Relaxed point defects in Ba2BiScO6 (Fm-3m)

Each is one defect in a periodic cell, named by the atoms that it adds and removes. Nearby atoms may have rearranged, and its site needn't be the most stable one. Unless it was free, the lattice is the bulk crystal's, which may come from another functional.

One O vacancy (Ba26Bi13O77Sc13, charge +2), loosely relaxed in r2SCAN:
129
Lattice="12.5744 0 -4.1915 4.1915 -12.5744 0 0 4.1915 -12.5744" pbc="T T T"
O 12.585 -8.381 -14.67
Ba 10.507 -6.252 -14.696
O 12.601 -4.2 -14.669
Ba 10.493 -2.103 -14.665
O 8.407 0.009 -14.663
O 12.584 0.007 -14.676
Ba 14.663 -6.239 -14.638
Ba 10.471 2.05 -14.636
O 14.735 -8.383 -12.656
Sc 8.586 -8.381 -12.575
O 10.521 -8.382 -12.569
Bi 12.641 -8.384 -12.584
O 4.422 -6.338 -12.573
O 8.244 -6.336 -12.576
O 12.608 -6.289 -12.581
O 10.482 -4.257 -12.58
Sc 4.224 -4.156 -12.576
Bi 8.387 -4.204 -12.579
Sc 12.586 -4.187 -12.568
O 14.677 -4.194 -12.573
O 6.296 -4.145 -12.576
O 4.213 -2.091 -12.574
O 8.403 -2.095 -12.574
O 12.571 -2.102 -12.575
O 2.107 -0.044 -12.574
Bi 4.197 0.019 -12.572
Sc 8.401 -0.009 -12.564
O 10.488 0.007 -12.58
Bi 12.585 -0.006 -12.572
O 6.295 0.065 -12.568
O 4.054 2.149 -12.574
O 8.418 2.097 -12.581
O 12.592 2.098 -12.583
O 4.438 -8.384 -10.536
O 8.24 -8.383 -10.534
O 12.629 -8.382 -10.497
Ba 10.518 -6.257 -10.456
Ba 14.7 -6.28 -10.473
O 4.196 -4.197 -10.486
O 8.409 -4.198 -10.481
O 12.582 -4.193 -10.48
Ba 2.116 -2.101 -10.475
Ba 6.306 -2.082 -10.478
Ba 10.488 -2.101 -10.486
O 4.215 0.006 -10.474
O 8.42 0.006 -10.469
O 12.567 -0.001 -10.471
Ba 6.337 2.064 -10.451
Ba 10.507 2.092 -10.475
Ba 6.321 -6.199 -10.397
Ba 2.128 2.006 -10.393
O 10.488 -8.385 -8.468
O 12.597 -10.471 -8.38
Sc 4.234 -8.382 -8.361
Bi 8.391 -8.383 -8.404
Sc 12.591 -8.374 -8.399
O 14.68 -8.382 -8.38
O 4.208 -6.291 -8.394
O 8.41 -6.286 -8.394
O 12.583 -6.287 -8.391
Bi 4.204 -4.188 -8.381
O 6.309 -4.189 -8.39
Sc 8.404 -4.189 -8.383
O 10.493 -4.192 -8.384
Bi 12.591 -4.189 -8.381
O 4.208 -2.094 -8.386
O 8.418 -2.1 -8.377
O 12.582 -2.088 -8.372
O 2.115 -0.005 -8.378
Sc 4.221 -0.011 -8.366
O 6.308 0.001 -8.392
Bi 8.407 0 -8.368
Sc 12.602 0 -8.404
O 4.215 2.091 -8.394
O 6.302 -8.383 -8.332
O 10.515 0.005 -8.305
Ba 6.314 -10.479 -6.288
Ba 10.477 -10.476 -6.292
Ba 14.65 -10.435 -6.327
O 4.195 -8.382 -6.294
O 8.432 -8.382 -6.298
O 12.583 -8.386 -6.302
Ba 6.317 -6.282 -6.278
Ba 10.496 -6.292 -6.295
Ba 14.693 -6.293 -6.292
O 4.21 -4.192 -6.285
O 8.415 -4.185 -6.294
O 12.585 -4.184 -6.279
Ba 2.114 -2.095 -6.296
Ba 6.291 -2.098 -6.287
Ba 10.464 -2.136 -6.324
O 4.23 0.001 -6.279
O 8.369 0 -6.27
O 4.202 -10.481 -4.184
O 8.403 -10.474 -4.185
O 12.575 -10.485 -4.189
Bi 4.205 -8.378 -4.195
O 6.312 -8.378 -4.198
Sc 8.415 -8.372 -4.211
O 10.502 -8.383 -4.186
Bi 12.599 -8.387 -4.199
O 14.706 -8.442 -4.2
O 4.21 -6.284 -4.189
O 8.429 -6.282 -4.192
O 12.599 -6.288 -4.194
O 2.12 -4.19 -4.187
Sc 4.223 -4.2 -4.201
O 6.311 -4.193 -4.19
Bi 8.411 -4.187 -4.194
Sc 12.607 -4.217 -4.191
O 10.52 -4.128 -4.188
O 4.211 -2.099 -4.182
O 8.386 -2.088 -4.186
O 12.8 -2.042 -4.192
O 2.099 0 -4.243
Bi 4.187 -0.001 -4.174
Sc 8.348 0.001 -4.187
O 10.454 0.003 -4.19
Bi 12.467 0.002 -4.192
O 6.28 0.001 -4.113
Ba 6.317 -10.389 -2.181
Ba 2.125 -2.181 -2.179
O 4.204 -8.39 -2.091
O 8.403 -8.384 -2.104
Ba 6.306 -6.272 -2.096
O 4.218 -4.185 -2.096
Ba 6.321 -2.129 -2.121
O 0.232 0.002 -2.041
O 4.043 0 -2.044
